Relaxed structures: amorphous La85Al9Si6 oxide

A learned potential made each cell by melting and quenching, and DFT then relaxed it at 0 K.

A cell of the glass, with its volume free (Al4La34O61Si2), relaxed in r2SCAN+rVV10:
101
Lattice="11.8682 0 0 0 11.8682 0 0 0 11.8682" pbc="T T T"
O 5.279 4.178 0.052
O 5.308 8.209 0.24
O 3.53 1.779 0.413
O 2.25 4.945 0.389
Al 6.451 9.531 0.36
O 7.409 5.97 0.463
O 10.746 8.855 0.631
La 1.661 0.333 1.026
O 0.008 2.319 0.986
La 7.523 3.743 0.982
La 3.279 7.449 1.34
O 1.801 9.263 1.332
La 5.416 0.591 1.373
O 9.537 0.87 1.628
La 9.204 10.377 1.635
O 9.737 5.058 1.679
La 3.858 3.806 1.815
O 6.781 10.091 2.012
La 0.245 4.51 2.17
Al 10.97 1.576 2.335
O 8.941 7.521 2.405
O 3.493 11.743 2.392
O 5.955 2.627 2.735
O 1.505 6.583 2.726
La 11.778 8.38 2.845
O 0.257 0.331 2.872
Si 9.297 6.027 2.943
O 4.796 5.699 2.961
La 6.527 7.739 3.115
O 4.177 8.348 3.364
O 10.857 2.835 3.545
O 2.098 3.6 3.535
O 10.172 9.925 3.619
O 8.016 5.369 3.731
O 10.693 6.038 3.786
La 3.29 10.343 4.129
La 5.828 4.447 4.624
O 1.293 8.901 4.642
La 2.618 6.903 4.737
La 6.791 1.11 4.769
O 7.244 8.407 5.118
La 0.365 0.693 5.173
Si 2.063 3.79 5.166
O 5.062 11.441 5.292
La 10.066 4.144 5.38
O 0.702 4.572 5.634
O 3.349 4.732 5.621
La 9.411 9.556 5.76
O 5.3 2.408 5.944
O 8.065 2.841 5.862
O 2.066 2.362 5.959
O 8.023 11.563 6.023
O 2.145 11.385 6.14
O 11.024 2.24 6.35
O 3.724 8.57 6.34
O 5.953 5.648 6.546
O 9.924 7.356 6.616
La 5.879 9.674 6.642
O 11.058 11.209 6.826
La 1.431 9.298 7.036
La 3.83 0.911 7.112
O 1.564 7.029 7.146
La 9.348 1.135 7.437
La 7.811 6.937 7.536
La 6.305 3.571 7.838
La 3.786 6.334 7.751
O 7.972 9.271 7.817
La 0.611 3.322 7.96
O 10.141 4.533 8.078
La 11.331 6.663 8.335
O 5.183 11.025 8.424
O 2.148 1.694 8.796
O 5.447 7.748 8.759
O 11.567 9.039 8.89
O 5.069 1.964 8.967
O 8.144 2.537 8.956
La 0.58 11.792 8.971
O 4.658 4.769 9.13
O 11.153 1.841 9.155
O 7.517 5.173 9.17
Al 8.936 4.114 9.341
O 2.246 10.121 9.343
O 1.77 4.836 9.385
O 9.312 7.214 9.506
La 9.324 9.573 9.591
O 9.006 11.858 9.687
La 6.69 0.534 9.851
La 4.301 9.435 9.918
La 3.506 3.104 10.279
La 5.862 6.14 10.713
O 2.781 7.301 10.737
Al 1.694 5.853 10.822
O 0.08 6.566 10.947
O 9.372 3.947 11.028
La 0.755 8.975 11.075
La 10.019 1.653 11.161
O 0.119 11.457 11.171
O 5.612 10.867 11.406
O 8.033 9.206 11.566
La 9.51 6.768 11.777
O 7.121 1.588 11.859

A cell of the glass, with its volume free (Al3La33O60Si3), relaxed in r2SCAN+rVV10:
99
Lattice="11.7747 0 0 0 11.7747 0 0 0 11.7747" pbc="T T T"
O 9.679 3.498 0.026
O 1.457 5.156 0.012
Al 10.598 2.007 0.186
O 3.92 8.731 0.288
O 5.9 3.531 0.508
O 1.154 8.475 0.617
La 11.111 5.521 0.768
La 2.434 10.534 0.759
La 2.157 3.082 0.9
O 7.96 7.741 0.918
La 7.384 5.245 1.047
La 9.629 10.721 0.996
La 6.091 9.024 1.331
La 2.869 6.648 1.404
O 7.351 11.028 1.356
O 10.44 1.092 1.701
O 2.807 1.092 2.191
O 0.079 3.434 2.169
O 5.591 6.231 2.213
O 5.532 1.388 2.271
O 9.426 5.435 2.368
O 0.631 6.481 2.532
O 2.939 4.474 2.675
O 10.24 9.327 2.684
Si 4.207 0.73 2.943
O 4.511 10.894 2.864
La 9.52 2.988 3.048
La 5.199 3.676 3.045
O 1.51 10.516 2.993
La 8.904 7.539 3.184
O 3.302 7.886 3.39
O 7.439 3.837 3.469
La 0.487 8.515 3.572
O 6.794 9.001 3.586
La 0.88 0.819 3.752
La 6.902 11.277 3.96
La 0.685 4.755 4.057
O 8.759 1.051 4.379
O 4.219 1.404 4.445
La 5.4 6.945 4.432
La 3.496 9.701 4.727
O 10.59 7.452 5.023
O 1.281 2.691 5.111
O 10.256 3.878 5.14
O 7.636 6.768 5.094
O 5.251 4.747 5.209
O 11.084 0.18 5.542
O 2.319 11.685 5.467
Si 9.448 0.332 5.675
La 8.006 4.675 5.838
O 8.637 10.694 5.795
O 5.445 11.274 5.924
O 1.655 8.748 5.952
O 1.609 5.562 6.144
Al 3.917 0.454 6.181
La 3.265 3.698 6.271
O 4.789 8.369 6.355
La 8.74 8.383 6.442
La 11.556 2.488 6.969
O 9.163 1.182 7.053
O 4.39 1.863 7.132
La 11.394 6.584 7.118
La 0.964 10.588 7.183
La 3.043 7.186 7.404
O 9.065 6.26 7.623
La 6.683 1.621 7.685
O 3.413 11.221 7.741
O 10.822 9.192 7.876
O 1.846 2.755 8.034
O 7.503 3.732 7.955
O 3.72 5.072 8.183
La 5.488 9.907 8.188
O 11.249 4.372 8.315
O 7.743 9.099 8.318
O 11.66 0.512 8.507
O 1.177 7.016 8.818
La 9.268 10.995 8.84
O 7.043 11.66 9.111
La 3.291 1.308 9.334
O 3.691 8.606 9.294
La 9.203 4.52 9.404
La 1.631 4.658 9.468
O 5.544 2.143 9.643
La 5.27 4.444 9.98
Al 0.022 0.538 10.24
La 8.246 7.765 10.235
La 0.135 8.486 10.368
O 7.387 5.549 10.506
O 10.336 6.537 10.528
O 5.957 8.527 10.536
O 3.205 3.305 10.61
Si 4.397 8.03 10.637
O 9.747 9.575 10.711
O 0.956 10.91 10.685
O 10.084 0.659 10.817
O 4.153 6.45 10.89
O 0.469 1.991 11.18
O 4.097 0.17 11.347
La 6.099 1.116 11.687

A cell of the glass, with its volume free (Al4La34O61Si2), relaxed in r2SCAN+rVV10:
101
Lattice="11.7835 0 0 0 11.7835 0 0 0 11.7835" pbc="T T T"
O 5.181 3.541 0.032
Al 3.601 10.02 0.014
O 0.856 2.729 0.06
La 9.412 0.987 0.153
La 7.451 3.584 0.241
La 5.532 6.867 0.16
La 2.876 4.135 0.402
La 11.253 4.524 0.471
O 9.337 10.437 0.807
O 6.839 1.164 0.93
O 0.28 9.775 0.946
La 1.497 7.778 0.978
La 7.038 10.277 1.018
La 1.184 0.372 1.165
La 9.148 7.57 1.245
O 9.539 3.219 1.269
O 3.637 6.179 1.288
O 7.473 5.749 1.527
O 11.256 6.699 1.649
O 3.271 1.805 1.734
O 3.254 9.939 1.769
O 5.529 8.436 1.865
O 10.551 0.856 2.272
O 1.094 4.442 2.261
Al 4.668 9.598 2.84
La 10.582 10.346 2.922
La 5.6 1.711 2.99
O 8.496 9.094 3.015
O 7.324 3.578 3.059
Si 7.688 5.179 3.055
O 5.756 10.982 3.051
O 1.894 7.457 3.205
La 9.575 2.491 3.533
O 9.249 5.368 3.546
La 3.978 6.351 3.608
O 0.909 11.365 3.585
O 4.415 3.922 3.728
La 2.252 3.058 3.843
La 0.085 6.042 3.871
O 6.768 5.957 4.142
O 7.87 1.079 4.336
O 4.223 8.913 4.41
La 1.877 9.472 4.356
O 11.373 8.201 4.751
La 7.6 10.365 4.755
O 2.053 5.239 4.922
O 11.587 3.018 5.052
O 9.952 10.873 5.217
O 2.412 1.42 5.426
O 5.517 1.773 5.402
La 5.926 4.239 5.7
La 8.619 6.691 5.744
Al 7.135 1.371 5.923
O 4.541 6.238 5.972
La 0.407 0.546 6.062
O 7.322 8.575 6.14
O 10.375 4.915 6.528
O 1.238 10.09 6.468
Si 11.352 3.618 6.576
O 7.767 2.704 6.847
La 5.025 8.34 6.805
La 10.802 9.274 6.786
O 7.233 11.698 6.914
La 2.727 5.363 7.087
La 3.905 1.208 7.161
O 4.298 3.653 7.283
O 7.36 5.571 7.273
O 10.698 2.367 7.448
O 0.896 3.962 7.457
O 4.227 10.537 7.678
O 9.694 7.385 7.812
O 1.784 0.694 8.1
O 10.875 11.191 8.094
La 9.09 0.698 8.291
O 2.708 7.47 8.277
La 8.862 4.087 8.501
La 2.082 10.199 8.699
O 6.016 8.481 8.884
La 11.535 6.543 9.143
O 0.262 8.802 9.095
La 6.18 10.787 9.087
O 5.351 1.33 9.259
La 5.23 3.899 9.379
La 7.893 7.338 9.361
La 0.794 2.302 9.554
O 10.871 4.404 9.899
O 8.428 10.943 9.918
Al 2.95 7.047 9.968
O 8.54 2.362 10.078
O 3.054 2.957 10.069
O 4.236 5.873 10.08
O 7.301 5.146 10.221
La 10.646 9.944 10.577
O 1.55 6.243 10.785
O 10.062 7.431 10.762
O 11.358 0.427 10.899
O 3.263 8.487 10.985
O 2.6 11.325 11.137
O 5.189 10.637 11.337
La 4.461 1.213 11.375
O 7.427 8.211 11.565

A cell of the glass, with its volume free (Al3La33O60Si3), relaxed in r2SCAN+rVV10:
99
Lattice="11.7167 0 0 0 11.7167 0 0 0 11.7167" pbc="T T T"
O 1.479 2.638 0.207
O 4.276 6.307 0.179
O 5.315 11.578 0.179
La 9.619 7.481 0.387
O 10.432 1.873 0.53
O 0.91 11.573 0.577
Al 9.066 0.827 0.944
Al 0.427 1.486 1.032
O 10.351 5.255 0.999
O 0.035 8.329 1.105
La 3.454 3.795 1.237
La 8.351 4.013 1.159
La 6.172 7.136 1.222
O 1.635 5.335 1.327
La 2.461 7.589 1.52
O 4.932 9.046 1.517
La 6.967 10.5 1.529
La 3.402 11.207 1.46
O 7.81 1.673 1.882
O 8.242 8.528 2.011
O 9.558 11.365 2.116
O 3.618 1.779 2.442
La 11.593 10.169 2.476
O 6.034 4.068 2.55
O 0.37 1.289 2.81
O 2.173 9.739 2.809
La 11.608 5.196 3.001
O 4.398 6.001 3.156
O 7.139 6.287 3.299
O 9.666 3.758 3.381
O 5.109 11.187 3.418
La 5.868 1.894 3.516
Si 5.825 5.35 3.582
La 9.893 1.569 3.736
O 1.526 6.978 3.91
La 8.601 8.483 4.205
O 10.073 6.452 4.335
O 7.459 10.679 4.346
La 2.223 1.676 4.469
O 10.684 9.461 4.498
O 1.073 3.735 4.56
Si 5.89 10.801 4.805
O 4.133 2.951 4.943
La 3 9.153 4.904
O 7.686 2.373 5.098
La 2.935 5.229 5.136
La 8.498 4.799 5.199
O 5.935 5.053 5.186
La 11.681 7.602 5.626
O 5.311 9.537 5.638
O 2.623 11.379 5.658
O 5.809 0.408 5.802
O 10.548 1.139 5.946
O 3.606 7.267 6.11
O 8 7.175 6.152
La 8.302 0.385 6.436
O 0.975 5.681 6.689
O 1.416 9.074 6.702
La 5.45 3.193 6.839
La 11.673 3.573 6.871
La 5.672 6.937 7.011
O 1.577 1.92 7.12
O 8.542 9.657 7.069
La 0.569 11.364 7.066
O 9.422 4.216 7.232
O 3.911 4.851 7.36
Si 8.611 8.062 7.383
O 10.177 7.637 7.634
La 4.193 11.346 7.575
O 6.447 4.925 8.191
La 2.333 6.841 8.17
O 7.928 0.917 8.539
O 4.568 1.734 8.491
O 7.725 7.687 8.679
O 4.509 7.424 8.986
O 2.229 11.461 8.965
O 10.914 11.466 9.002
O 5.767 10.697 9.137
O 11.68 3.098 9.278
La 8.433 5.113 9.265
Al 10.836 7.654 9.272
La 2.307 2.219 9.371
O 0.809 7.908 9.48
La 8.154 10.121 9.588
La 9.874 1.665 9.716
O 2.37 4.82 9.805
La 4.678 5.121 9.928
O 10.409 6.162 10.046
O 10.113 8.913 10.262
La 6.175 1.375 10.362
La 0.744 10.095 10.479
O 8.14 3.136 10.631
La 4.809 9.161 10.602
La 0.392 4.747 11.04
O 4.573 3.063 11.083
O 8.316 0.109 11.275
O 7.059 9.023 11.344
O 2.724 9.411 11.548
O 7.673 5.881 11.603

A cell of the glass, with its volume free (Al4La34O61Si2), relaxed in r2SCAN+rVV10:
101
Lattice="11.8498 0 0 0 11.8498 0 0 0 11.8498" pbc="T T T"
O 9.926 2.172 0.12
O 11.163 7.827 0.211
La 6.407 9.463 0.385
O 3.655 1.75 0.702
O 3.115 5.334 0.686
O 7.347 11.574 0.745
O 3.931 10.33 0.809
La 7.509 5.83 0.862
La 0.658 5.964 0.929
O 10.429 10.647 1.055
La 1.103 2.14 1.27
O 2.503 8.041 1.263
O 7.82 8.127 1.626
Si 3.453 9.222 1.907
O 11.623 4.085 2.109
La 9.614 2.573 2.265
La 10.121 8.463 2.264
Al 7.317 0.312 2.364
O 4.878 8.538 2.377
O 7.013 2.04 2.604
O 8.672 4.632 2.642
Al 10.524 11.381 2.642
O 11.472 0.978 2.71
O 6.071 5.744 2.725
La 3.835 6.1 2.806
La 4.361 1.392 2.922
O 11.846 6.966 2.865
O 8.912 0.092 3.11
O 2.698 9.88 3.204
O 2.099 1.923 3.336
O 6.125 11.417 3.401
O 11.255 10.108 3.616
O 4.421 3.614 3.656
La 6.821 7.668 3.89
La 6.735 3.91 4.033
O 9.056 7.326 4.102
La 10.568 5.428 4.178
La 1.045 0.045 4.638
O 2.455 5.784 4.551
La 1.31 8.118 4.667
La 4.733 10.079 4.742
O 3.585 0.301 4.908
O 4.548 7.639 4.894
La 2.267 3.517 5.092
O 7.048 9.425 5.516
La 8.151 11.624 5.495
O 8.621 3.308 5.597
O 11.372 7.228 5.569
O 0.066 4.202 5.708
O 10.547 0.415 5.775
O 6.836 5.613 5.892
O 1.228 10.065 6.183
O 1.381 1.614 6.511
La 9.13 7.951 6.454
La 4.249 6.312 6.62
La 10.735 2.468 6.702
Al 8.142 4.662 6.691
O 6.436 0.619 6.789
O 9.601 5.604 6.83
O 3.998 3.665 6.879
O 2.131 7.236 6.972
O 4.406 10.325 7.012
La 3.739 0.736 7.102
O 8.898 10.342 7.305
La 0.084 6.125 7.479
La 11.111 10.708 7.685
La 2.639 9.285 8.042
O 10.866 8.162 8.126
La 6.533 9.845 8.216
O 7.61 4.066 8.275
O 7.791 7.768 8.371
Al 3.528 3.784 8.544
O 10.876 1.081 8.633
O 1.79 4.047 8.577
O 4.697 7.785 8.551
La 6.405 1.89 8.669
O 2.342 11.655 8.746
O 11.25 4.237 9.28
La 1.007 1.546 9.41
O 3.893 2.3 9.443
La 6.598 6.093 9.35
O 4.278 5.067 9.468
O 5.509 11.591 9.531
O 8.223 1.565 9.723
Si 0.895 4.533 9.879
La 9.63 8.14 10.093
O 10.953 10.282 10.075
O 1.152 6.092 10.203
La 9.127 3.611 10.267
O 2.485 9.236 10.367
O 7.902 9.73 10.456
O 8.717 5.984 10.689
La 3.495 7.162 10.755
La 3.66 11.798 10.851
La 9.197 11.754 11.015
O 1.232 3.551 11.118
O 6.671 4.103 11.235
O 5.776 7.142 11.384
O 1.262 0.388 11.459
La 4.436 3.685 11.562
La 0.638 9.899 11.699

A cell of the glass, with its volume free (Al4La34O61Si2), relaxed in r2SCAN+rVV10:
101
Lattice="11.72 0 0 0 11.72 0 0 0 11.72" pbc="T T T"
Si 2.696 11.24 0.028
La 11.167 2.521 0.107
O 5.901 1.264 0.248
La 3.738 2.62 0.225
O 1.497 10.173 0.228
La 9.175 5.683 0.567
O 8.93 2.799 0.925
O 10.587 7.937 0.882
La 3.274 8.261 0.936
La 8.228 0.235 1.137
Al 0.299 7.013 1.167
O 7.71 7.399 1.164
O 2.934 0.466 1.346
O 10.577 0.594 1.319
O 1.52 3.054 1.337
La 5.883 5.73 1.781
La 11.247 10.192 1.815
O 11.459 5.555 1.979
O 6.098 9.271 2.023
O 4.36 3.875 2.064
O 8.87 10.005 2.169
O 1.151 7.94 2.376
Al 7.736 8.685 2.358
La 5.003 11.346 2.361
La 2.175 5.069 2.567
O 3.832 6.804 2.601
O 7.981 4.992 2.666
O 7.051 1.008 3.199
La 1.608 1.535 3.184
O 3.578 9.682 3.212
La 8.87 3.047 3.468
O 0.719 11.142 3.522
La 10.448 6.83 3.875
O 7.887 7.832 3.899
O 3.743 1.006 4.022
La 5.2 8.214 4.281
La 1.718 9.089 4.347
O 11.275 2.111 4.429
La 4.937 3.051 4.37
O 2.32 3.791 4.396
O 5.299 5.662 4.609
O 10.866 9.064 4.607
O 6.087 10.474 4.688
Al 7.007 0.271 4.829
O 9.813 4.808 4.769
O 7.239 3.419 5.118
O 0.781 6.416 5.115
La 7.47 5.736 5.452
La 11.028 11.645 5.462
O 8.607 11.702 5.489
La 0.017 3.996 5.763
La 8.53 9.255 5.814
O 5.857 1.151 5.854
O 3.314 8.195 5.997
La 4.01 11.33 6.007
La 3.172 5.639 6.11
O 6.479 7.935 6.308
O 1.49 10.733 6.304
O 9.547 7.13 6.451
O 4.453 3.635 6.706
La 11.712 8.191 6.892
O 10.463 10.069 7.277
La 6.627 2.755 7.364
O 1.633 4.333 7.402
O 11.003 1.209 7.631
Al 6.31 8.786 7.814
O 10.438 3.814 7.866
O 7.167 4.978 7.936
O 5.099 10.088 7.891
O 3.409 0.596 7.953
O 7.846 9.464 8.178
La 3.068 2.795 8.424
O 3.267 6.296 8.393
La 3.384 8.506 8.398
La 9.262 5.875 8.588
Si 10.818 2.467 8.686
O 11.417 6.87 8.716
La 1.027 11.463 8.68
O 7.172 1.07 8.879
O 1.271 9.195 8.871
La 9.036 11.347 8.858
O 5.703 7.763 9.093
O 0.535 2.546 9.504
O 5.193 2.779 9.58
La 5.306 0.092 9.744
La 1.062 5.228 9.707
La 5.161 5.512 9.719
O 9.675 2.054 9.792
O 10.91 10.831 10.139
O 8.938 7.349 10.312
La 11.169 8.591 10.355
O 2.635 0.583 10.513
O 3.075 4.258 10.471
O 10.634 4.73 10.737
La 7.423 2.732 10.793
O 7.573 10.791 10.91
La 6.999 8.514 10.979
O 6.917 4.877 11.326
O 1.345 6.954 11.492
O 4.101 10.362 11.545
O 4.927 6.981 11.616
